Relaxed structures from a DFT study of O on N's site in BN (F-43m)

They can include metastable forms and reference structures, such as a clean host or a free molecule. Learned potentials proposed many of the starting structures, and made any amorphous part.

A periodic cell (B128N127O, charge +1), relaxed in HSE06:
256
Lattice="-7.1926 7.1926 7.1926 7.1926 -7.1926 7.1926 7.1926 7.1926 -7.1926" pbc="T T T"
B 7.195 5.402 -5.397
N 6.296 6.29 -4.498
N 4.496 8.09 -4.497
B 7.195 3.594 -3.588
B 5.396 5.392 -3.598
B 3.599 7.189 -3.601
N 8.091 2.697 -2.696
N 2.699 4.494 -2.699
N 6.296 4.492 -2.701
N 4.498 6.291 -2.7
N 2.699 8.09 -2.698
N 4.494 9.888 -2.696
N 2.694 11.685 -2.693
B 3.594 1.796 -1.796
B 7.19 1.796 -1.793
B 10.788 1.801 -1.797
B 1.798 3.595 -1.799
B 5.395 3.594 -1.797
B 8.992 3.598 -1.793
B 3.599 5.39 -1.802
B 7.195 5.394 -1.797
B 1.805 7.184 -1.806
B 5.398 7.189 -1.802
B 3.604 8.983 -1.806
N 0.898 0.899 -0.899
N 4.493 0.897 -0.897
N 8.09 0.899 -0.899
N 11.686 0.901 -0.901
N 2.697 2.696 -0.899
N 6.293 2.696 -0.899
N 9.889 2.698 -0.899
N 0.9 4.495 -0.899
N 4.496 4.494 -0.901
N 8.092 4.495 -0.899
N 2.699 6.292 -0.901
N 6.295 6.292 -0.901
N 0.901 8.098 -0.893
N 4.496 8.09 -0.901
N 2.691 9.887 -0.893
N 0.896 11.682 -0.893
B 3.595 0.001 0.003
B 7.191 -0.001 0.002
B 10.787 0.002 -0.002
B 1.797 1.799 0
B 5.393 1.797 0.002
B 8.99 1.798 0.001
B 0 3.595 0
B 3.597 3.595 -0.001
B 7.192 3.596 0.001
B 1.799 5.39 -0.002
B 5.396 5.393 -0.002
B 0.002 7.185 0.003
B 3.604 7.184 -0.008
B 1.843 8.945 -0.045
N 0.899 -0.898 0.899
N 4.494 -0.9 0.901
N 8.091 -0.899 0.899
N -0.9 0.899 0.898
N 2.697 0.899 0.9
N 6.293 0.899 0.9
N 9.89 0.899 0.899
N 0.899 2.697 0.899
N 4.495 2.697 0.899
N 8.091 2.697 0.899
N -0.9 4.495 0.9
N 2.697 4.495 0.898
N 6.293 4.496 0.899
N 0.899 6.293 0.899
N 4.494 6.295 0.897
N -0.894 8.098 0.902
N 2.691 8.098 0.896
O 0.899 9.89 0.899
N -0.894 11.682 0.896
N 2.691 11.682 0.902
B 3.604 -1.79 1.806
B 7.194 -1.797 1.799
B 1.799 0.005 1.8
B 5.396 0.002 1.801
B 8.991 -0.001 1.797
B 12.588 0.001 1.796
B 0 1.799 1.798
B 3.597 1.8 1.799
B 7.192 1.798 1.798
B 10.789 1.797 1.797
B -1.799 3.595 1.799
B 1.797 3.595 1.798
B 5.393 3.597 1.797
B 8.99 3.596 1.798
B -0.002 5.39 1.8
B 3.595 5.394 1.796
B 7.191 5.395 1.797
B -1.807 7.184 1.806
B 1.795 7.185 1.796
B 5.395 7.194 1.796
B -0.046 8.945 1.844
B 3.604 8.993 1.796
B 1.843 10.835 1.844
N 4.496 -2.695 2.699
N 8.092 -2.697 2.698
N 2.699 -0.898 2.699
N 6.295 -0.898 2.699
N 9.891 -0.901 2.696
N 0.9 0.899 2.697
N 4.496 0.901 2.699
N 8.092 0.899 2.697
N -0.9 2.696 2.698
N 2.697 2.698 2.698
N 6.293 2.698 2.697
N 9.889 2.696 2.697
N -2.699 4.494 2.699
N 0.897 4.495 2.698
N 4.493 4.497 2.696
N 8.09 4.495 2.697
N -0.902 6.292 2.699
N 2.694 6.297 2.694
N 6.291 6.295 2.696
N -2.699 8.09 2.699
N 0.896 8.098 2.692
N 4.491 8.095 2.694
N -0.894 9.887 2.692
N 2.691 9.893 2.692
N -2.694 11.685 2.694
N 0.901 11.682 2.692
B 3.604 -3.589 3.605
B 7.194 -3.596 3.597
B 1.805 -1.79 3.605
B 5.398 -1.795 3.6
B 8.993 -1.8 3.595
B 0.002 0.001 3.596
B 3.599 0.004 3.6
B 7.195 0.001 3.596
B -1.797 1.796 3.595
B 1.798 1.8 3.597
B 5.395 1.801 3.596
B 8.992 1.796 3.592
B -0.001 3.595 3.597
B 3.594 3.599 3.595
B 7.19 3.598 3.592
B 10.788 3.594 3.596
B -1.802 5.39 3.6
B 1.795 5.394 3.596
B 5.39 5.398 3.592
B 8.988 5.394 3.596
B -3.601 7.189 3.6
B -0.008 7.184 3.605
B 3.594 7.195 3.594
B -1.807 8.983 3.605
B 1.795 8.993 3.604
N 4.494 -4.493 4.494
N 8.091 -4.495 4.496
N 2.699 -2.695 4.497
N 6.295 -2.695 4.497
N 0.901 -0.9 4.494
N 4.498 -0.896 4.499
N 8.093 -0.898 4.497
N -0.898 0.897 4.494
N 2.699 0.901 4.497
N 6.296 0.902 4.499
N 0.899 2.697 4.496
N 4.496 2.699 4.497
N 8.091 2.697 4.495
N -0.902 4.494 4.497
N 2.695 4.497 4.494
N 6.291 4.497 4.494
N -2.701 6.291 4.499
N 0.897 6.295 4.494
N 4.492 6.297 4.493
N 8.089 6.292 4.497
N -4.497 8.09 4.497
N -0.902 8.09 4.497
N 2.694 8.095 4.492
N -2.697 9.888 4.494
B 7.191 -5.393 5.394
B 5.396 -3.594 5.397
B 3.599 -1.795 5.399
B 7.195 -1.799 5.396
B 1.8 0.002 5.397
B 5.396 0.002 5.397
B 0.001 1.797 5.394
B 3.595 1.801 5.396
B 7.195 1.801 5.387
B -1.798 3.594 5.396
B 1.796 3.597 5.394
B 5.386 3.604 5.386
B 8.988 3.594 5.387
B -3.599 5.392 5.397
B -0.003 5.393 5.397
B 3.591 5.398 5.391
B 7.184 5.403 5.386
B -1.802 7.189 5.399
B 1.795 7.194 5.395
B 5.39 7.197 5.391
N 6.293 -4.495 6.293
N 4.496 -2.695 6.295
N 2.699 -0.898 6.295
N 6.296 -0.896 6.297
N 0.899 0.899 6.293
N 4.498 0.902 6.297
N -0.9 2.696 6.294
N 2.697 2.698 6.294
N 6.299 2.7 6.3
N -2.701 4.492 6.297
N 0.898 4.496 6.293
N 4.494 4.497 6.292
N -4.499 6.29 6.297
N -0.902 6.292 6.295
N 2.695 6.295 6.292
N 6.291 6.295 6.292
B 7.147 3.642 7.147
B 7.19 -7.188 7.191
B 5.393 -5.393 7.192
B 3.597 -3.596 7.194
B 1.798 -1.797 7.194
B 5.395 -1.799 7.195
B 0.001 -0.001 7.192
B 3.595 0.001 7.195
B -1.794 1.796 7.191
B 1.797 1.798 7.193
B 5.386 1.801 7.195
B -3.589 3.594 7.195
B 0 3.596 7.193
B 3.591 3.598 7.191
B -5.397 5.402 7.195
B -1.798 5.394 7.195
B 1.796 5.395 7.192
B 5.386 5.403 7.185
N 4.495 -4.495 8.092
N 2.697 -2.697 8.093
N 0.899 -0.899 8.092
N 4.496 -0.898 8.094
N -0.899 0.899 8.091
N 2.697 0.899 8.093
N -2.697 2.697 8.092
N 0.899 2.697 8.092
N 4.494 2.697 8.092
N -0.9 4.495 8.093
N 2.697 4.495 8.091
N 4.496 6.292 8.09
B 3.594 -1.8 8.993
B 1.796 -0.001 8.992
B 0 1.798 8.991
B 3.591 1.796 8.993
B -1.794 3.598 8.993
B 1.797 3.596 8.991
B 5.386 3.594 8.989
B 3.595 5.394 8.989
N 2.695 -0.901 9.892
N 0.898 0.899 9.89
N -0.9 2.698 9.89
N 2.697 2.696 9.89
B -0.003 0.002 10.787
B -1.798 1.801 10.788
B 1.796 1.797 10.79
B 3.595 3.594 10.788
N -0.901 0.901 11.687
B 1.795 0.001 12.588

A periodic cell (B128N127O, charge -1), relaxed in HSE06:
256
Lattice="-7.1926 7.1926 7.1926 7.1926 -7.1926 7.1926 7.1926 7.1926 -7.1926" pbc="T T T"
B 5.397 7.191 -5.395
N 4.495 4.496 -4.493
N 6.295 6.29 -4.499
N 4.499 8.09 -4.497
B 3.594 3.595 -3.584
B 5.394 5.391 -3.595
B 8.991 5.39 -3.602
B 3.599 7.193 -3.598
B 7.192 7.189 -3.599
N 4.477 2.713 -2.659
N 2.692 4.502 -2.691
N 6.291 4.498 -2.694
N 9.883 4.489 -2.707
N 4.495 6.294 -2.696
N 8.085 6.288 -2.708
N 2.703 8.094 -2.702
B 3.587 1.805 -1.786
B 7.187 1.793 -1.783
B 1.792 3.602 -1.791
B 5.386 3.601 -1.788
B 8.984 3.59 -1.803
B 3.593 5.398 -1.794
B 7.189 5.391 -1.8
B 1.802 7.2 -1.799
B 5.396 7.192 -1.798
B 3.608 8.994 -1.811
N 0.895 0.902 -0.896
N 4.489 0.901 -0.887
N 8.095 0.895 -0.889
N 11.689 0.898 -0.898
N 2.687 2.702 -0.887
N 6.289 2.701 -0.889
N 9.884 2.689 -0.904
N 0.893 4.5 -0.895
N 4.491 4.504 -0.889
N 8.083 4.49 -0.904
N 2.694 6.3 -0.896
N 6.292 6.295 -0.898
N 0.911 8.111 -0.902
N 4.497 8.094 -0.901
N 2.715 9.897 -0.918
B -0.001 0.004 -0.001
B 3.596 0.005 0.003
B 7.194 -0.003 0.004
B 10.794 -0.003 0.003
B 1.792 1.804 0.006
B 5.391 1.8 0.004
B 8.99 1.794 0.001
B 3.59 3.602 0.006
B 7.188 3.596 0.001
B 10.781 3.595 -0.007
B 1.788 5.402 0.007
B 5.391 5.4 0.003
B 8.989 5.387 -0.007
B 3.591 7.199 -0.002
B 1.824 9.003 -0.031
O 1.012 10.003 0.788
N 0.901 -0.896 0.896
N 4.499 -0.895 0.902
N 8.094 -0.902 0.904
N -0.899 0.899 0.899
N 2.695 0.901 0.903
N 6.293 0.899 0.903
N 9.893 0.896 0.901
N 0.895 2.7 0.903
N 4.492 2.7 0.904
N 8.085 2.691 0.9
N 11.686 2.696 0.897
N 2.693 4.5 0.904
N 6.29 4.499 0.901
N 9.866 4.472 0.893
N 0.892 6.301 0.903
N 4.49 6.301 0.901
N 8.09 6.292 0.897
N 2.685 8.11 0.895
N -0.881 11.677 0.895
B 3.606 -1.788 1.798
B 7.194 -1.798 1.802
B 10.792 -1.803 1.803
B 1.798 0.003 1.8
B 5.397 0.003 1.801
B 8.993 -0.001 1.8
B -0.001 1.801 1.8
B 3.596 1.8 1.802
B 7.191 1.797 1.798
B 10.791 1.8 1.796
B 1.795 3.599 1.805
B 5.393 3.599 1.8
B 8.987 3.593 1.79
B -0.013 5.395 1.806
B 3.591 5.398 1.803
B 7.194 5.397 1.796
B 1.787 7.199 1.806
B 5.392 7.196 1.798
B 3.594 8.995 1.793
B -1.792 10.778 1.806
B 1.825 10.816 1.784
B 0.003 12.585 1.793
B -1.499 7.492 2.091
B -0.345 8.646 2.132
N 4.496 -2.696 2.696
N 8.091 -2.696 2.701
N 2.698 -0.898 2.696
N 6.294 -0.898 2.699
N 9.891 -0.899 2.699
N 0.899 0.899 2.697
N 4.496 0.9 2.699
N 8.093 0.899 2.697
N -0.897 2.696 2.698
N 2.698 2.697 2.701
N 6.293 2.699 2.697
N 9.89 2.696 2.694
N 0.903 4.492 2.703
N 4.495 4.497 2.699
N 8.09 4.496 2.694
N -0.868 6.255 2.742
N 2.697 6.293 2.7
N 6.291 6.297 2.696
N -2.737 8.123 2.742
N 0.929 8.061 2.737
N 4.491 8.094 2.694
N -0.93 9.92 2.737
N 2.687 9.893 2.678
N 0.902 11.678 2.678
B 7.191 -3.594 3.599
B 5.394 -1.797 3.6
B 8.989 -1.795 3.601
B 3.597 0 3.6
B 7.193 0.003 3.599
B -1.794 1.799 3.593
B 1.8 1.797 3.599
B 5.397 1.799 3.599
B 8.995 1.801 3.591
B 0.002 3.596 3.6
B 3.599 3.595 3.601
B 7.195 3.601 3.591
B -1.797 5.39 3.59
B 1.797 5.393 3.608
B 5.394 5.398 3.594
B 0.001 7.182 3.621
B 3.592 7.193 3.597
B -1.809 8.992 3.621
B 1.792 8.985 3.592
B 5.391 8.991 3.593
B -0.007 10.783 3.592
B 3.591 10.789 3.59
N 8.088 -4.492 4.499
N 6.291 -2.698 4.493
N 4.493 -0.901 4.493
N 8.091 -0.893 4.498
N -0.898 0.897 4.495
N 2.696 0.897 4.493
N 6.297 0.903 4.495
N -2.691 2.698 4.49
N 0.902 2.694 4.499
N 4.501 2.697 4.498
N 8.097 2.703 4.488
N -0.896 4.488 4.504
N 2.703 4.491 4.502
N 6.295 4.501 4.491
N -2.696 6.295 4.497
N 0.915 6.275 4.533
N 4.496 6.294 4.496
N -4.503 8.095 4.504
N -0.902 8.089 4.547
N 2.7 8.09 4.499
N 0.894 9.885 4.494
N 4.489 9.884 4.485
B 7.189 -5.39 5.397
B 5.385 -3.599 5.39
B 3.589 -1.805 5.393
B 7.182 -1.794 5.401
B 1.795 -0.009 5.39
B 5.393 -0.001 5.401
B 0.004 1.795 5.397
B 3.6 1.788 5.401
B 7.199 1.805 5.39
B -1.791 3.596 5.393
B 1.803 3.59 5.402
B 5.402 3.6 5.394
B 9 3.606 5.377
B -3.59 5.401 5.387
B 0.006 5.386 5.406
B 3.6 5.392 5.399
B 7.196 5.407 5.382
B -1.798 7.193 5.409
B 1.802 7.185 5.405
B 5.393 7.195 5.394
B 3.592 8.987 5.393
N 6.29 -4.495 6.292
N 4.488 -2.719 6.271
N 2.675 -0.906 6.271
N 6.29 -0.9 6.287
N 0.899 0.896 6.292
N 4.494 0.896 6.287
N -0.897 2.694 6.296
N 2.702 2.692 6.298
N 6.312 2.71 6.291
N -2.691 4.498 6.292
N 0.903 4.486 6.305
N 4.501 4.493 6.296
N 8.099 4.514 6.275
N -4.493 6.3 6.292
N -0.898 6.287 6.305
N 2.706 6.29 6.303
N 6.295 6.295 6.292
B 5.392 -5.392 7.193
B 7.182 -3.588 7.198
B 5.355 -1.784 7.206
B 0.002 -0.002 7.193
B 3.61 -0.039 7.206
B 7.181 0.009 7.187
B -1.795 1.798 7.192
B 1.806 1.788 7.198
B 5.403 1.787 7.187
B -3.583 3.604 7.185
B 0.005 3.591 7.199
B 3.603 3.587 7.2
B 7.204 3.623 7.161
B -5.387 5.409 7.184
B -1.793 5.395 7.196
B 1.803 5.389 7.199
B 5.4 5.39 7.191
N 4.418 -0.976 8.023
N 6.305 0.911 8.009
N 6.287 -2.697 8.093
N -0.899 0.899 8.092
N 2.697 0.893 8.093
N -2.695 2.7 8.089
N 0.901 2.694 8.096
N 4.502 2.691 8.095
N -4.478 4.513 8.086
N -0.897 4.493 8.096
N 2.701 4.491 8.097
N 4.502 6.288 8.094
B 5.392 -3.588 8.989
B 3.606 -1.788 8.952
B 1.806 -0.002 8.989
B 0.002 1.797 8.993
B 3.596 1.785 8.999
B -1.796 3.597 8.992
B 1.801 3.594 8.997
N 4.494 -2.7 9.885
N 2.694 -0.9 9.885
N 0.897 0.901 9.891
N -0.9 2.697 9.89
N 2.693 2.701 9.896
B 3.602 -3.59 10.777
B 1.804 -1.792 10.777
B 0.001 0.005 10.786
B 3.591 0.001 10.782
B 1.798 1.8 10.793
N 2.702 -2.692 11.681
N 0.899 -0.892 11.682
N -0.902 0.901 11.687
B 1.797 0.008 12.586

A periodic cell (B128N127O, charge +1), relaxed in DD-r2SCAN (22.4% exact exchange):
256
Lattice="-7.1836 7.1836 7.1836 7.1836 -7.1836 7.1836 7.1836 7.1836 -7.1836" pbc="T T T"
B 7.185 5.395 -5.39
N 6.288 6.282 -4.493
N 4.49 8.08 -4.491
B 7.185 3.589 -3.584
B 5.389 5.385 -3.594
B 5.388 8.977 -3.593
N 8.08 2.694 -2.693
N 2.695 4.488 -2.695
N 6.288 4.486 -2.697
N 4.492 6.282 -2.697
N 2.695 8.079 -2.695
N 6.286 8.08 -2.695
N 4.487 9.875 -2.692
N 2.689 11.67 -2.69
B 3.589 1.794 -1.793
B 7.181 1.794 -1.79
B 10.773 1.798 -1.795
B 1.796 3.59 -1.796
B 5.388 3.589 -1.795
B 8.98 3.594 -1.79
B 3.594 5.383 -1.799
B 7.185 5.387 -1.795
B 1.803 7.175 -1.804
B 5.391 7.18 -1.799
B 3.599 8.972 -1.804
N 4.487 0.896 -0.896
N 8.079 0.898 -0.897
N 11.671 0.9 -0.9
N 2.693 2.693 -0.898
N 6.284 2.693 -0.897
N 9.876 2.695 -0.897
N 0.898 4.49 -0.897
N 4.49 4.488 -0.9
N 8.082 4.49 -0.897
N 2.695 6.284 -0.9
N 6.286 6.284 -0.9
N 0.9 8.088 -0.891
N 4.49 8.079 -0.9
N 2.687 9.874 -0.891
N 0.893 11.667 -0.891
B 3.59 0.001 0.003
B 7.182 -0.001 0.002
B 10.772 0.002 -0.002
B 1.794 1.797 0.001
B 5.386 1.795 0.002
B 8.978 1.796 0.001
B -0.001 3.591 0.001
B 3.591 3.59 0
B 7.183 3.592 0.001
B 1.797 5.383 -0.001
B 5.388 5.386 -0.002
B 0.001 7.176 0.003
B 3.599 7.175 -0.008
B 1.841 8.933 -0.046
N 0.897 -0.897 0.898
N 4.487 -0.899 0.901
N 8.08 -0.898 0.898
N 2.693 0.898 0.9
N 6.284 0.898 0.899
N 9.877 0.898 0.898
N 0.897 2.694 0.898
N 4.489 2.694 0.898
N 8.08 2.694 0.898
N -0.899 4.49 0.9
N 2.693 4.49 0.897
N 6.284 4.49 0.898
N 0.897 6.285 0.898
N 4.487 6.287 0.896
N -0.893 8.088 0.902
N 2.687 8.088 0.895
O 0.897 9.877 0.898
N -0.893 11.667 0.895
N 2.687 11.667 0.902
B 3.599 -1.787 1.804
B 7.184 -1.795 1.797
B 1.797 0.005 1.798
B 5.389 0.002 1.799
B 8.979 -0.001 1.795
B 12.571 0.001 1.794
B -0.001 1.797 1.796
B 3.591 1.798 1.797
B 7.183 1.796 1.796
B 10.775 1.795 1.795
B -1.798 3.59 1.797
B 1.794 3.591 1.796
B 5.386 3.593 1.795
B 8.978 3.592 1.796
B -0.003 5.383 1.798
B 3.59 5.387 1.794
B 7.182 5.388 1.795
B -1.806 7.175 1.804
B 1.792 7.176 1.794
B 5.387 7.185 1.794
B -0.047 8.933 1.843
B 3.598 8.982 1.794
B 1.841 10.822 1.843
N 4.49 -2.692 2.697
N 8.081 -2.694 2.695
N 2.695 -0.896 2.697
N 6.286 -0.896 2.696
N 9.878 -0.9 2.693
N 0.898 0.898 2.694
N 4.49 0.9 2.696
N 8.082 0.898 2.694
N -0.899 2.693 2.695
N 2.693 2.695 2.695
N 6.284 2.695 2.694
N 9.876 2.693 2.694
N -2.697 4.488 2.696
N 0.896 4.49 2.694
N 4.487 4.492 2.693
N 8.079 4.49 2.694
N -0.901 6.284 2.697
N 2.689 6.289 2.691
N 6.282 6.287 2.693
N -2.697 8.079 2.696
N 0.893 8.088 2.688
N 4.485 8.085 2.691
N -0.893 9.874 2.688
N 2.687 9.881 2.688
N -2.691 11.67 2.691
N 0.9 11.667 2.688
B 3.599 -3.584 3.601
B 7.184 -3.591 3.593
B 1.803 -1.787 3.601
B 5.391 -1.792 3.596
B 8.981 -1.798 3.59
B 0.001 0.001 3.591
B 3.594 0.005 3.596
B 7.185 0.001 3.592
B 10.778 -0.004 3.588
B 1.796 1.798 3.593
B 5.388 1.799 3.592
B 8.98 1.794 3.587
B -0.002 3.59 3.593
B 3.589 3.594 3.59
B 7.181 3.594 3.587
B 10.773 3.589 3.592
B -1.801 5.383 3.596
B 1.792 5.387 3.591
B 5.383 5.391 3.588
B 8.976 5.387 3.592
B -0.009 7.175 3.601
B 3.588 7.186 3.59
B 7.18 7.186 3.59
B -1.806 8.972 3.601
B 1.792 8.982 3.6
N 4.487 -4.488 4.489
N 8.08 -4.49 4.49
N 2.695 -2.692 4.492
N 6.286 -2.692 4.492
N 0.899 -0.899 4.489
N 4.492 -0.895 4.493
N 8.083 -0.897 4.491
N 2.695 0.9 4.492
N 6.288 0.901 4.494
N 0.897 2.694 4.49
N 4.49 2.696 4.491
N 8.08 2.694 4.49
N -0.901 4.488 4.492
N 2.691 4.492 4.489
N 6.282 4.492 4.489
N -2.698 6.282 4.493
N 0.895 6.287 4.489
N 4.485 6.289 4.487
N 8.078 6.284 4.491
N -4.493 8.08 4.492
N -0.901 8.079 4.492
N 2.689 8.085 4.486
N 6.282 8.083 4.489
N -2.694 9.875 4.489
B 7.182 -5.386 5.387
B 5.388 -3.589 5.39
B 3.594 -1.792 5.393
B 7.185 -1.797 5.389
B 1.797 0.002 5.39
B 5.389 0.002 5.391
B 0 1.795 5.387
B 3.59 1.799 5.389
B 7.185 1.799 5.38
B -1.796 3.589 5.389
B 1.793 3.593 5.387
B 5.378 3.6 5.38
B 8.976 3.589 5.38
B -3.595 5.385 5.391
B -0.004 5.386 5.39
B 3.586 5.391 5.384
B 7.174 5.396 5.38
B -1.801 7.18 5.393
B 1.792 7.185 5.389
B 5.383 7.188 5.384
N 8.079 -6.286 6.286
N 6.284 -4.489 6.286
N 4.49 -2.692 6.288
N 2.695 -0.896 6.288
N 6.288 -0.894 6.29
N 0.898 0.898 6.286
N 4.492 0.901 6.29
N -0.899 2.693 6.286
N 2.693 2.695 6.286
N 6.291 2.697 6.292
N -2.699 4.486 6.29
N 0.896 4.49 6.286
N 4.487 4.492 6.284
N -4.494 6.282 6.29
N -0.901 6.284 6.288
N 2.691 6.287 6.284
N 6.282 6.287 6.284
B 7.136 3.638 7.138
B 7.181 -7.179 7.182
B 5.386 -5.386 7.183
B 3.591 -3.591 7.186
B 1.796 -1.795 7.186
B 5.388 -1.797 7.187
B 0 -0.001 7.183
B 3.59 0.001 7.187
B -1.792 1.794 7.182
B 1.794 1.796 7.184
B 5.379 1.799 7.187
B -3.585 3.589 7.187
B 0 3.592 7.184
B 3.586 3.594 7.182
B -5.392 5.395 7.187
B -1.796 5.387 7.187
B 1.793 5.388 7.183
B 5.378 5.396 7.176
N 6.284 -6.286 8.081
N 4.489 -4.49 8.082
N 2.693 -2.694 8.083
N 0.897 -0.898 8.082
N 4.49 -0.897 8.084
N -0.899 0.898 8.081
N 2.693 0.898 8.083
N -2.694 2.694 8.082
N 0.897 2.694 8.082
N 4.488 2.694 8.082
N -0.899 4.49 8.083
N 2.693 4.49 8.081
N 4.49 6.284 8.08
B 3.589 -1.798 8.982
B 1.793 -0.001 8.981
B 0 1.796 8.98
B 3.586 1.794 8.982
B -1.792 3.594 8.982
B 1.794 3.592 8.98
B 5.379 3.589 8.977
B 3.59 5.387 8.977
N 2.691 -0.9 9.88
N 0.896 0.898 9.878
N -0.899 2.695 9.878
N 2.693 2.693 9.878
B 3.586 -0.004 10.78
B -1.796 1.799 10.775
B 1.793 1.795 10.777
B 3.59 3.589 10.775
B 1.792 0.001 12.573
